Relaxed point defects in MgZrO3 (R3c)

Each is one defect in a periodic cell, named by the atoms that it adds and removes. Nearby atoms may have rearranged, and its site needn't be the most stable one. Unless it was free, the lattice is the bulk crystal's, which may come from another functional.

One interstitial C atom (CMg38O114Zr38, charge -1, atomic moments summing to 0.6 μB), loosely relaxed in r2SCAN:
191
Lattice="7.932 10.6856 4.7455 13.22 -1.5265 -4.7455 -5.288 12.2121 -4.7455" pbc="T T T"
Mg 7.938 10.689 -9.47
O 8.749 9.324 -7.958
O 6.344 10.692 -7.972
O 8.737 12.068 -7.975
Mg 5.283 9.166 -7.115
Mg 10.588 9.168 -7.097
Mg 7.921 13.737 -7.116
Zr 10.578 6.113 -6.453
Zr 2.639 10.688 -6.466
Zr 7.936 10.689 -6.462
Zr 10.573 15.292 -6.499
O 12.416 3.201 -5.613
O 9.523 4.589 -5.599
O 7.128 5.969 -5.612
O 12.428 5.965 -5.606
O 4.496 7.78 -5.616
O 9.779 7.787 -5.601
O 1.593 9.156 -5.613
O 6.883 9.167 -5.607
O 12.167 9.173 -5.605
O -0.765 10.549 -5.608
O 4.489 10.544 -5.61
O 9.779 10.548 -5.599
O 1.848 12.362 -5.609
O 7.137 12.364 -5.612
O 12.421 12.372 -5.621
O 4.24 13.74 -5.617
O 9.525 13.755 -5.619
O 7.126 15.122 -5.612
O 12.43 15.154 -5.636
O 9.772 16.937 -5.604
O 12.057 18.452 -5.489
Mg 2.643 7.626 -4.752
Mg 13.229 16.869 -4.821
Mg 10.57 3.053 -4.737
Mg 7.927 7.639 -4.717
Mg 13.215 7.642 -4.736
Mg 0.01 12.223 -4.729
Mg 5.289 12.215 -4.741
Mg 10.578 12.227 -4.742
Mg 7.929 16.797 -4.741
Zr 10.566 -0.018 -4.107
Zr 7.923 4.592 -4.096
Zr 13.219 4.584 -4.097
Zr 0.001 9.164 -4.096
Zr 5.278 9.163 -4.104
Zr 10.56 9.165 -4.085
Zr -2.643 13.746 -4.098
Zr 2.647 13.741 -4.103
Zr 7.94 13.745 -4.107
Zr 13.215 13.77 -4.111
Zr 10.574 18.331 -4.067
Zr 15.879 18.326 -4.048
O 6.089 1.669 -3.255
O 3.685 3.041 -3.259
O 6.064 4.417 -3.279
O 3.418 6.25 -3.273
O 1.038 7.626 -3.254
O 11.373 13.6 -3.25
O 3.472 15.394 -3.253
O 1.093 16.734 -3.291
O 8.724 -0.144 -3.236
O 11.356 1.671 -3.241
O 14.241 3.041 -3.247
O 8.974 3.067 -3.238
O 11.371 4.439 -3.242
O 8.716 6.26 -3.234
O 14.005 6.258 -3.232
O 6.328 7.644 -3.239
O 11.611 7.639 -3.241
O -1.83 9.02 -3.219
O 3.43 9.017 -3.25
O 8.729 9.002 -3.224
O 14.015 9.018 -3.241
O 0.794 10.833 -3.231
O 6.076 10.833 -3.243
O 11.368 10.839 -3.24
O 16.633 10.843 -3.242
O -1.591 12.221 -3.238
O 3.694 12.22 -3.244
O 8.981 12.216 -3.244
O 14.256 12.238 -3.241
O 0.803 13.585 -3.238
O 6.093 13.589 -3.24
O 16.661 13.599 -3.241
O -1.844 15.413 -3.25
O 8.722 15.413 -3.241
O 14.014 15.417 -3.232
O 6.333 16.788 -3.243
O 11.62 16.795 -3.228
O 16.943 16.807 -3.2
O 3.471 18.168 -3.215
O 8.686 18.172 -3.236
O 14.022 18.184 -3.237
O 11.353 20.009 -3.201
Mg 7.934 1.528 -2.371
Mg -0.01 6.097 -2.369
Mg 5.266 6.092 -2.411
Mg 10.559 6.112 -2.367
Mg 2.641 10.694 -2.367
Mg 7.932 10.684 -2.362
Mg 13.215 10.697 -2.377
Mg 0.005 15.268 -2.382
Mg 5.298 15.263 -2.369
Mg 10.57 15.267 -2.374
Mg 15.867 15.274 -2.367
Mg 7.932 19.846 -2.367
Mg 15.868 6.116 -2.34
Zr 5.289 3.039 -1.748
Zr -0.012 3.051 -1.729
Zr 10.574 3.051 -1.732
Zr 2.613 7.626 -1.745
Zr 7.888 7.611 -1.687
Zr 13.205 7.639 -1.725
Zr -0.002 12.22 -1.719
Zr 5.296 12.225 -1.729
Zr 10.57 12.208 -1.726
Zr 15.85 12.225 -1.73
Zr 2.648 16.775 -1.742
Zr 7.924 16.801 -1.729
Zr 13.213 16.789 -1.746
Zr 5.332 21.412 -1.715
O 6.873 6.005 -0.975
O 1.852 0.158 -0.857
O 4.238 1.527 -0.87
O 1.836 2.9 -0.871
O 7.134 2.887 -0.886
O 4.444 4.687 -0.92
O 9.784 4.725 -0.867
O 1.567 6.1 -0.887
O 12.155 6.11 -0.872
O 4.454 7.454 -0.946
O 9.748 7.489 -0.85
O 1.845 9.306 -0.866
O 12.409 9.315 -0.87
O 17.727 9.323 -0.865
O 7.125 9.35 -0.914
O 4.213 10.703 -0.89
O 9.524 10.703 -0.859
O 14.814 10.688 -0.876
O 1.837 12.066 -0.857
O 7.13 12.074 -0.87
O 12.422 12.069 -0.877
O 17.693 12.077 -0.866
O 4.489 13.883 -0.864
O 9.774 13.885 -0.876
O 15.069 13.895 -0.873
O 1.589 15.259 -0.872
O 6.881 15.266 -0.867
O 12.162 15.268 -0.877
O 4.502 16.639 -0.873
O 9.768 16.643 -0.878
O 7.131 18.469 -0.857
O 15.008 7.507 -0.841
O 20.109 10.702 -0.844
O 4.292 19.889 -0.826
O 1.877 21.211 -0.83
O 2.003 18.391 -0.723
Mg 5.238 9.163 -0.118
Mg 2.615 4.577 -0.009
Mg 7.934 4.561 -0.011
Mg 10.564 9.174 0.015
Mg 15.88 9.152 -0.004
Mg 2.636 13.74 0.008
Mg 7.926 13.73 0.008
Mg 13.216 13.742 -0.011
Mg 5.287 18.32 0.018
Zr 5.261 6.035 0.578
Zr 10.584 6.108 0.645
Zr 13.23 10.684 0.636
Zr 5.284 15.278 0.64
Zr 10.569 15.256 0.633
Zr 2.643 10.684 0.653
Zr 7.882 10.659 0.664
C 6.271 7.858 1.295
O 3.36 5.95 1.458
O 11.372 7.781 1.513
O 3.702 9.149 1.485
O 9.045 9.208 1.531
O 14.266 9.169 1.513
O 11.402 10.558 1.517
O 6.058 10.677 1.505
O 8.705 12.347 1.503
O 6.329 13.767 1.518
O 8.73 15.113 1.501
O 6.08 16.942 1.513
O 5.727 7.101 2.326
Mg 10.558 12.219 2.368
Mg 5.259 12.25 2.397
Mg 8.105 7.651 2.471
Zr 5.348 9.154 2.96

One interstitial C atom (CMg38O114Zr38, charge +1, atomic moments summing to 0.7 μB), loosely relaxed in r2SCAN:
191
Lattice="7.932 10.6856 4.7455 13.22 -1.5265 -4.7455 -5.288 12.2121 -4.7455" pbc="T T T"
O 8.724 9.295 -7.982
O 6.336 10.688 -7.987
O 8.721 12.054 -7.98
Mg 10.574 9.135 -7.102
Mg 5.283 9.158 -7.122
Mg 7.895 13.708 -7.109
Zr 10.598 6.103 -6.462
Zr 2.644 10.679 -6.473
Zr 7.929 10.681 -6.471
Zr 10.499 15.203 -6.459
O 12.387 15.146 -5.679
O 9.777 16.94 -5.679
O 12.132 18.306 -5.673
O 12.471 3.217 -5.599
O 9.551 4.58 -5.611
O 12.496 5.916 -5.613
O 7.138 5.952 -5.631
O 4.499 7.775 -5.609
O 9.798 7.771 -5.61
O 1.604 9.154 -5.596
O 6.885 9.154 -5.625
O 12.169 9.164 -5.597
O -0.793 10.524 -5.599
O 4.492 10.531 -5.619
O 9.773 10.544 -5.618
O 1.855 12.351 -5.615
O 7.138 12.357 -5.607
O 12.413 12.364 -5.625
O 4.24 13.73 -5.612
O 9.523 13.721 -5.595
O 7.133 15.11 -5.612
Mg 7.942 7.622 -4.764
Mg 13.203 16.797 -4.77
Mg 10.583 3.041 -4.744
Mg 2.656 7.624 -4.728
Mg 13.212 7.638 -4.708
Mg 0.01 12.201 -4.741
Mg 5.283 12.205 -4.741
Mg 10.577 12.203 -4.723
Mg 7.922 16.797 -4.748
Mg 15.843 21.354 -4.744
Zr 10.57 -0.007 -4.106
Zr 7.952 4.579 -4.111
Zr 0.024 9.152 -4.079
Zr 5.317 9.164 -4.11
Zr 10.575 9.181 -4.097
Zr -2.658 13.65 -4.086
Zr 2.636 13.733 -4.098
Zr 7.911 13.739 -4.079
Zr 13.211 13.749 -4.118
Zr 10.572 18.318 -4.114
Zr 15.861 18.31 -4.098
Zr 13.189 4.564 -4.038
O 6.104 1.67 -3.254
O 6.104 4.421 -3.266
O 6.371 7.626 -3.283
O 8.73 15.414 -3.254
O 14.007 15.417 -3.263
O 1.037 16.805 -3.258
O 11.62 16.798 -3.259
O 8.734 18.167 -3.251
O 14.006 18.175 -3.257
O 8.731 -0.159 -3.243
O 11.362 1.67 -3.248
O 14.248 3.023 -3.205
O 3.699 3.058 -3.236
O 8.992 3.055 -3.24
O 11.37 4.431 -3.222
O 3.431 6.261 -3.229
O 8.74 6.254 -3.249
O 1.072 7.63 -3.177
O 11.574 7.674 -3.206
O -1.821 8.996 -3.221
O 8.724 9.029 -3.243
O 14.012 9.025 -3.222
O 3.474 9.053 -3.226
O 0.799 10.841 -3.245
O 6.089 10.839 -3.241
O 16.654 10.849 -3.246
O 11.367 10.852 -3.241
O -1.589 12.175 -3.232
O 3.701 12.225 -3.242
O 8.98 12.227 -3.232
O 14.26 12.241 -3.245
O 0.791 13.591 -3.245
O 6.077 13.6 -3.234
O 11.373 13.605 -3.247
O 16.658 13.599 -3.247
O -1.867 15.389 -3.246
O 3.432 15.411 -3.243
O 6.334 16.799 -3.23
O 16.929 16.805 -3.221
O 3.424 18.172 -3.245
O 11.364 19.978 -3.249
O 13.815 6.305 -3.134
Mg 5.301 6.098 -2.454
Mg 7.952 1.514 -2.376
Mg -0.043 6.107 -2.416
Mg 10.569 6.109 -2.35
Mg 15.754 6.232 -2.362
Mg 2.641 10.727 -2.375
Mg 7.934 10.708 -2.361
Mg 13.215 10.711 -2.37
Mg -0.009 15.27 -2.383
Mg 5.281 15.274 -2.366
Mg 10.575 15.274 -2.368
Mg 15.864 15.27 -2.378
Mg 7.939 19.84 -2.357
Zr 5.327 3.013 -1.76
Zr 7.951 7.668 -1.762
Zr -0.01 3.041 -1.728
Zr 10.568 3.039 -1.717
Zr 18.496 7.634 -1.738
Zr 2.731 7.739 -1.714
Zr 13.158 7.673 -1.679
Zr 0 12.211 -1.719
Zr 5.286 12.218 -1.723
Zr 10.58 12.228 -1.718
Zr 15.864 12.213 -1.731
Zr 2.643 16.801 -1.729
Zr 7.934 16.791 -1.73
Zr 13.224 16.797 -1.744
Zr 5.302 21.354 -1.721
O 4.669 7.52 -0.992
O 4.242 1.535 -0.852
O 1.83 2.813 -0.878
O 7.158 2.893 -0.875
O 4.558 4.701 -0.906
O 9.8 4.719 -0.86
O 6.95 6.07 -0.894
O 9.763 7.493 -0.856
O 15.032 7.503 -0.859
O 7.158 9.318 -0.87
O 17.708 9.299 -0.869
O 1.819 9.382 -0.901
O 12.38 9.363 -0.856
O 4.233 10.7 -0.87
O 9.524 10.71 -0.859
O 14.805 10.696 -0.871
O 20.095 10.68 -0.871
O 1.845 12.103 -0.871
O 7.125 12.074 -0.86
O 12.423 12.089 -0.864
O 17.711 12.063 -0.874
O 4.491 13.894 -0.868
O 9.779 13.897 -0.864
O 15.085 13.891 -0.878
O 1.576 15.284 -0.882
O 6.884 15.273 -0.861
O 12.172 15.283 -0.87
O 9.773 16.647 -0.862
O 4.482 16.65 -0.867
O 1.846 18.465 -0.87
O 4.238 19.84 -0.862
O 1.848 0.113 -0.843
O 12.144 6.122 -0.831
O 7.155 18.457 -0.85
O 1.826 5.915 -0.712
Mg 2.786 4.297 -0.051
Mg 7.981 4.539 -0.001
Mg 5.303 9.191 -0.007
Mg 10.553 9.176 0.02
Mg 15.854 9.167 0.003
Mg 7.935 13.746 0.006
Mg 2.637 13.763 0.001
Mg 13.233 13.753 -0.016
Mg 5.295 18.318 0.013
C 2.466 6.73 0.275
Zr 5.447 6.127 0.505
Zr 2.622 10.712 0.636
Zr 7.936 10.693 0.649
Zr 13.21 10.688 0.645
Zr 5.277 15.261 0.638
Zr 10.586 15.272 0.648
Zr 10.572 6.111 0.661
O 3.305 6.005 1.155
O 6.083 7.773 1.49
O 11.375 7.779 1.514
O 3.686 9.196 1.501
O 8.983 9.171 1.514
O 14.263 9.164 1.508
O 6.086 10.536 1.502
O 11.376 10.542 1.527
O 8.724 12.368 1.504
O 6.342 13.753 1.514
O 8.751 15.136 1.543
O 6.07 16.935 1.503
Mg 7.934 7.643 2.387
Mg 5.28 12.212 2.369
Mg 10.575 12.209 2.38
O 7.118 9.002 3.875
